Relaxed structures from a DFT study of CH3C(O)NCH2 adsorbed on Ru(0001)

They can include metastable forms and reference structures, such as a clean host or a free molecule. Learned potentials proposed many of the starting structures, and made any amorphous part.

A slab (C3H5NORu64), relaxed in rev-vdW-DF2 with the first 32 atoms held:
74
Lattice="10.8425 0 0 -5.4212 9.3898 0 0 0 25" pbc="T T F"
Ru 0 1.565 6
Ru 2.711 1.565 6
Ru 5.421 1.565 6
Ru 8.132 1.565 6
Ru -1.355 3.912 6
Ru 1.355 3.912 6
Ru 4.066 3.912 6
Ru 6.777 3.912 6
Ru -2.711 6.26 6
Ru 0 6.26 6
Ru 2.711 6.26 6
Ru 5.421 6.26 6
Ru -4.066 8.607 6
Ru -1.355 8.607 6
Ru 1.355 8.607 6
Ru 4.066 8.607 6
Ru 1.355 0.783 8.138
Ru 4.066 0.783 8.138
Ru 6.777 0.783 8.138
Ru 9.487 0.783 8.138
Ru 0 3.13 8.138
Ru 2.711 3.13 8.138
Ru 5.421 3.13 8.138
Ru 8.132 3.13 8.138
Ru -1.355 5.477 8.138
Ru 1.355 5.477 8.138
Ru 4.066 5.477 8.138
Ru 6.777 5.477 8.138
Ru -2.711 7.825 8.138
Ru 0 7.825 8.138
Ru 2.711 7.825 8.138
Ru 5.421 7.825 8.138
Ru 5.416 1.555 10.247
Ru 0.005 1.563 10.269
Ru 2.719 1.558 10.257
Ru 8.142 1.561 10.272
Ru -1.337 3.915 10.268
Ru 1.36 3.912 10.277
Ru 4.069 3.916 10.262
Ru 6.785 3.911 10.274
Ru -2.701 6.253 10.269
Ru 0.008 6.253 10.275
Ru 2.723 6.257 10.273
Ru 5.431 6.254 10.273
Ru -4.056 8.604 10.265
Ru -1.352 8.605 10.258
Ru 1.365 8.598 10.265
Ru 4.072 8.608 10.273
Ru 1.353 0.78 12.329
Ru 6.779 0.803 12.341
Ru 9.519 0.761 12.329
Ru 0.032 3.13 12.327
Ru 2.695 3.144 12.323
Ru 5.442 3.115 12.342
Ru -1.333 5.499 12.328
Ru 1.368 5.482 12.337
Ru 4.072 5.476 12.332
Ru 6.778 5.509 12.33
Ru -2.713 7.818 12.33
Ru 0.008 7.796 12.323
Ru 2.716 7.825 12.33
Ru 5.43 7.829 12.336
Ru 4.053 0.769 12.394
Ru 8.159 3.143 12.371
N 5.995 1.893 14.038
C 4.772 1.176 14.383
O 7.931 3.003 14.502
H 4.974 0.24 14.93
H 4.056 1.808 14.932
C 6.904 2.398 14.923
C 6.683 2.232 16.391
H 6.622 1.161 16.64
H 5.721 2.685 16.679
H 7.5 2.7 16.948

A slab (C3H5NORu64), relaxed in rev-vdW-DF2 with the first 32 atoms held:
74
Lattice="10.8425 0 0 -5.4212 9.3898 0 0 0 25" pbc="T T F"
Ru 0 1.565 6
Ru 2.711 1.565 6
Ru 5.421 1.565 6
Ru 8.132 1.565 6
Ru -1.355 3.912 6
Ru 1.355 3.912 6
Ru 4.066 3.912 6
Ru 6.777 3.912 6
Ru -2.711 6.26 6
Ru 0 6.26 6
Ru 2.711 6.26 6
Ru 5.421 6.26 6
Ru -4.066 8.607 6
Ru -1.355 8.607 6
Ru 1.355 8.607 6
Ru 4.066 8.607 6
Ru 1.355 0.783 8.138
Ru 4.066 0.783 8.138
Ru 6.777 0.783 8.138
Ru 9.487 0.783 8.138
Ru 0 3.13 8.138
Ru 2.711 3.13 8.138
Ru 5.421 3.13 8.138
Ru 8.132 3.13 8.138
Ru -1.355 5.477 8.138
Ru 1.355 5.477 8.138
Ru 4.066 5.477 8.138
Ru 6.777 5.477 8.138
Ru -2.711 7.825 8.138
Ru 0 7.825 8.138
Ru 2.711 7.825 8.138
Ru 5.421 7.825 8.138
Ru 0.008 1.556 10.264
Ru 2.716 1.557 10.269
Ru 5.423 1.561 10.269
Ru 8.14 1.563 10.278
Ru -1.347 3.908 10.27
Ru 1.361 3.908 10.263
Ru 4.079 3.913 10.269
Ru 6.778 3.908 10.267
Ru -2.705 6.256 10.261
Ru 0.013 6.259 10.262
Ru 2.72 6.252 10.27
Ru 5.425 6.258 10.268
Ru -4.058 8.598 10.272
Ru -1.35 8.606 10.268
Ru 1.358 8.599 10.273
Ru 4.057 8.609 10.265
Ru 1.37 0.81 12.324
Ru 4.065 0.78 12.329
Ru 6.773 0.77 12.329
Ru 9.477 0.797 12.321
Ru 0.02 3.104 12.327
Ru 2.71 3.133 12.332
Ru 5.415 3.119 12.329
Ru 8.136 3.095 12.323
Ru 4.054 5.446 12.326
Ru 1.371 5.476 12.325
Ru 0.019 7.84 12.327
Ru 2.68 7.817 12.325
Ru -1.323 5.433 12.373
Ru 6.817 5.467 12.401
Ru -2.722 7.822 12.37
Ru 5.393 7.866 12.359
N -3.389 6.68 14.085
C -2.61 5.502 14.198
H -1.488 5.705 14.345
O 5.509 7.772 14.506
H 7.91 4.749 14.927
C 6.442 7.042 14.936
H 6.129 5.527 16.401
C 6.451 6.581 16.358
H -3.385 6.644 16.793
H 5.741 7.181 16.938
